Relaxed structures from a DFT study of Rh(cyclo[CCHCHCHCH]) adsorbed on Rh(111)

They can include metastable forms and reference structures, such as a clean host or a free molecule. Learned potentials proposed many of the starting structures, and made any amorphous part.

A slab (C5H4Rh65), relaxed in rev-vdW-DF2 with the first 32 atoms held:
74
Lattice="10.7803 0 0 -5.3901 9.336 0 0 0 25" pbc="T T F"
Rh 0 1.556 6
Rh 2.695 1.556 6
Rh 5.39 1.556 6
Rh 8.085 1.556 6
Rh -1.347 3.89 6
Rh 1.347 3.89 6
Rh 4.043 3.89 6
Rh 6.738 3.89 6
Rh -2.695 6.224 6
Rh 0 6.224 6
Rh 2.695 6.224 6
Rh 5.39 6.224 6
Rh -4.043 8.558 6
Rh -1.348 8.558 6
Rh 1.348 8.558 6
Rh 4.043 8.558 6
Rh 1.347 0.778 8.2
Rh 4.043 0.778 8.2
Rh 6.738 0.778 8.2
Rh 9.433 0.778 8.2
Rh 0 3.112 8.2
Rh 2.695 3.112 8.2
Rh 5.39 3.112 8.2
Rh 8.085 3.112 8.2
Rh -1.347 5.446 8.2
Rh 1.347 5.446 8.2
Rh 4.043 5.446 8.2
Rh 6.738 5.446 8.2
Rh -2.695 7.78 8.2
Rh 0 7.78 8.2
Rh 2.695 7.78 8.2
Rh 5.39 7.78 8.2
Rh 5.389 -0.001 10.364
Rh 8.09 0.012 10.394
Rh 10.761 0.005 10.386
Rh 1.328 2.325 10.373
Rh 4.038 2.33 10.358
Rh 6.75 2.334 10.387
Rh 9.424 2.334 10.388
Rh -0.009 4.665 10.36
Rh 2.691 4.667 10.358
Rh 5.392 4.665 10.375
Rh 8.08 4.669 10.36
Rh -1.36 6.999 10.366
Rh 1.343 7.007 10.36
Rh 4.039 7.021 10.392
Rh 6.729 7.004 10.364
Rh -2.713 9.334 10.365
Rh 2.683 1.553 12.525
Rh 5.332 1.55 12.526
Rh -1.302 3.922 12.528
Rh 1.341 3.89 12.521
Rh 4.02 3.885 12.528
Rh -0.009 6.215 12.525
Rh 2.673 6.2 12.518
Rh 5.379 6.205 12.533
Rh -4.023 8.54 12.529
Rh -1.368 8.548 12.528
Rh 1.298 8.521 12.524
Rh -0.007 1.554 12.604
Rh 6.657 3.903 12.567
Rh -2.713 6.222 12.553
Rh 8.024 1.516 12.674
Rh 4.051 8.508 12.715
C -0.592 1.288 14.641
Rh 8.172 3.608 14.578
C 7.91 0.603 14.704
C 8.777 1.766 14.658
C 4.735 9.154 14.738
C 3.364 8.733 14.761
H 6.881 0.615 15.066
H 5.563 8.55 15.11
H 0.198 1.844 15.159
H 3.015 7.789 15.179

A slab (C5H4Rh65), relaxed in rev-vdW-DF2 with the first 32 atoms held:
74
Lattice="10.7803 0 0 -5.3901 9.336 0 0 0 25" pbc="T T F"
Rh 0 1.556 6
Rh 2.695 1.556 6
Rh 5.39 1.556 6
Rh 8.085 1.556 6
Rh -1.347 3.89 6
Rh 1.347 3.89 6
Rh 4.043 3.89 6
Rh 6.738 3.89 6
Rh -2.695 6.224 6
Rh 0 6.224 6
Rh 2.695 6.224 6
Rh 5.39 6.224 6
Rh -4.043 8.558 6
Rh -1.348 8.558 6
Rh 1.348 8.558 6
Rh 4.043 8.558 6
Rh 1.347 0.778 8.2
Rh 4.043 0.778 8.2
Rh 6.738 0.778 8.2
Rh 9.433 0.778 8.2
Rh 0 3.112 8.2
Rh 2.695 3.112 8.2
Rh 5.39 3.112 8.2
Rh 8.085 3.112 8.2
Rh -1.347 5.446 8.2
Rh 1.347 5.446 8.2
Rh 4.043 5.446 8.2
Rh 6.738 5.446 8.2
Rh -2.695 7.78 8.2
Rh 0 7.78 8.2
Rh 2.695 7.78 8.2
Rh 5.39 7.78 8.2
Rh 9.429 2.337 10.349
Rh 2.69 0.021 10.386
Rh 5.386 0.004 10.365
Rh 8.083 0.006 10.37
Rh 10.778 0.001 10.352
Rh 1.338 2.334 10.386
Rh 4.021 2.328 10.391
Rh 6.735 2.329 10.382
Rh -2.688 4.667 10.356
Rh 0.01 4.66 10.385
Rh 2.676 4.66 10.389
Rh 5.373 4.664 10.364
Rh -4.045 7.015 10.36
Rh -1.348 7.007 10.364
Rh 1.345 7.006 10.37
Rh 4.032 7.01 10.379
Rh -0.016 1.557 12.515
Rh 5.402 1.555 12.538
Rh -1.389 3.937 12.517
Rh 4.069 3.913 12.519
Rh 6.732 3.903 12.528
Rh -2.701 6.23 12.525
Rh 2.693 6.249 12.531
Rh 5.393 6.226 12.529
Rh -0.005 6.252 12.531
Rh -4.03 8.521 12.516
Rh -1.334 8.553 12.529
Rh 1.345 8.568 12.55
Rh 8.057 1.594 12.581
Rh 4.055 8.53 12.578
Rh 2.716 1.548 12.717
Rh 1.342 3.922 12.718
C 0.369 1.786 14.521
Rh 9.426 0.791 14.577
C 1.73 1.201 14.666
C 0.546 3.255 14.666
C 2.686 2.268 14.787
C 1.95 3.547 14.787
H 1.901 0.178 15.007
H -0.251 3.917 15.009
H 3.675 2.167 15.236
H 2.36 4.452 15.237

A slab (C5H4Rh65), relaxed in rev-vdW-DF2 with the first 32 atoms held:
74
Lattice="10.7803 0 0 -5.3901 9.336 0 0 0 25" pbc="T T F"
Rh 0 1.556 6
Rh 2.695 1.556 6
Rh 5.39 1.556 6
Rh 8.085 1.556 6
Rh -1.347 3.89 6
Rh 1.347 3.89 6
Rh 4.043 3.89 6
Rh 6.738 3.89 6
Rh -2.695 6.224 6
Rh 0 6.224 6
Rh 2.695 6.224 6
Rh 5.39 6.224 6
Rh -4.043 8.558 6
Rh -1.348 8.558 6
Rh 1.348 8.558 6
Rh 4.043 8.558 6
Rh 1.347 0.778 8.2
Rh 4.043 0.778 8.2
Rh 6.738 0.778 8.2
Rh 9.433 0.778 8.2
Rh 0 3.112 8.2
Rh 2.695 3.112 8.2
Rh 5.39 3.112 8.2
Rh 8.085 3.112 8.2
Rh -1.347 5.446 8.2
Rh 1.347 5.446 8.2
Rh 4.043 5.446 8.2
Rh 6.738 5.446 8.2
Rh -2.695 7.78 8.2
Rh 0 7.78 8.2
Rh 2.695 7.78 8.2
Rh 5.39 7.78 8.2
Rh 2.69 0.003 10.369
Rh 1.344 2.337 10.367
Rh 4.04 2.345 10.383
Rh 6.729 2.337 10.363
Rh 9.425 2.339 10.365
Rh -2.698 4.688 10.372
Rh -0.005 4.673 10.368
Rh 2.696 4.669 10.374
Rh 5.384 4.669 10.352
Rh -4.04 6.995 10.383
Rh -1.372 6.993 10.392
Rh 1.335 6.998 10.376
Rh 4.04 7.001 10.365
Rh -0.016 9.334 10.376
Rh 2.682 9.334 10.362
Rh 5.386 9.334 10.365
Rh 8.079 1.541 12.528
Rh -0.006 1.561 12.531
Rh 2.687 1.567 12.539
Rh 6.769 3.839 12.48
Rh -1.339 3.884 12.524
Rh 1.347 3.892 12.539
Rh -0.024 6.221 12.546
Rh 2.666 6.232 12.543
Rh 5.347 6.272 12.497
Rh -4.056 8.582 12.527
Rh -1.37 8.553 12.54
Rh 1.331 8.559 12.535
Rh 4.021 8.573 12.527
Rh 5.381 1.551 12.556
Rh 4.022 3.897 12.612
Rh -2.727 6.212 12.784
Rh 5.487 4.654 14.572
C 7.363 5.816 14.623
H 8.243 3.785 15.132
H 5.925 7.517 15.089
C 7.53 4.57 15.379
C 6.304 6.531 15.352
C 6.635 4.548 16.492
C 5.88 5.762 16.479
H 6.543 3.742 17.217
H 5.111 6.049 17.192
